Relaxed crystal structures

Y2TaAlC2 (P63/mmc), relaxed in r2SCAN:
{"group": "P6_3/mmc", "cell": {"a": 3.348, "c": 21.157}, "sites": [["Ta", "2a", 0, 0, 0], ["Y", "4f", "1/3", "2/3", 0.126], ["Al", "2b", 0, 0, 0.25], ["C", "4f", "1/3", "2/3", 0.5581]]}

Y2TaGeC2 (P63/mmc), relaxed in r2SCAN:
{"group": "P6_3/mmc", "cell": {"a": 3.365, "c": 20.149}, "sites": [["Ta", "2a", 0, 0, 0], ["Y", "4f", "1/3", "2/3", 0.1318], ["Ge", "2b", 0, 0, 0.25], ["C", "4f", "1/3", "2/3", 0.561]]}

Lu2TaSnC2 (P63/mmc), relaxed in r2SCAN:
{"group": "P6_3/mmc", "cell": {"a": 3.333, "c": 20.469}, "sites": [["Ta", "2a", 0, 0, 0], ["Lu", "4f", "1/3", "2/3", 0.1253], ["Sn", "2b", 0, 0, 0.25], ["C", "4f", "1/3", "2/3", 0.5611]]}

Y2TaSnC2 (P63/mmc), relaxed in r2SCAN:
{"group": "P6_3/mmc", "cell": {"a": 3.39, "c": 21.062}, "sites": [["Ta", "2a", 0, 0, 0], ["Y", "4f", "1/3", "2/3", 0.1245], ["Sn", "2b", 0, 0, 0.25], ["C", "4f", "1/3", "2/3", 0.5582]]}

Lu2TaAlC2 (P63/mmc), relaxed in r2SCAN:
{"group": "P6_3/mmc", "cell": {"a": 3.285, "c": 20.576}, "sites": [["Ta", "2a", 0, 0, 0], ["Lu", "4f", "1/3", "2/3", 0.127], ["Al", "2b", 0, 0, 0.25], ["C", "4f", "1/3", "2/3", 0.5609]]}

Th2HfSnC2 (P63/mmc), relaxed in PBEsol:
{"group": "P6_3/mmc", "cell": {"a": 3.487, "c": 22.301}, "sites": [["Hf", "2a", 0, 0, 0], ["Th", "4f", "1/3", "2/3", 0.1245], ["Sn", "2b", 0, 0, 0.25], ["C", "4f", "1/3", "2/3", 0.5577]]}

Lu2TaC2Sb (P63/mmc), relaxed in r2SCAN:
{"group": "P6_3/mmc", "cell": {"a": 3.358, "c": 19.98}, "sites": [["Ta", "2a", 0, 0, 0], ["Lu", "4f", "1/3", "2/3", 0.1269], ["Sb", "2b", 0, 0, 0.25], ["C", "4f", "1/3", "2/3", 0.5625]]}

Gd2TaSnC2 (P63/mmc), relaxed in r2SCAN:
{"group": "P6_3/mmc", "cell": {"a": 3.388, "c": 21.502}, "sites": [["Ta", "2a", 0, 0, 0], ["Gd", "4f", "1/3", "2/3", 0.1237], ["Sn", "2b", 0, 0, 0.25], ["C", "4f", "1/3", "2/3", 0.5567]]}
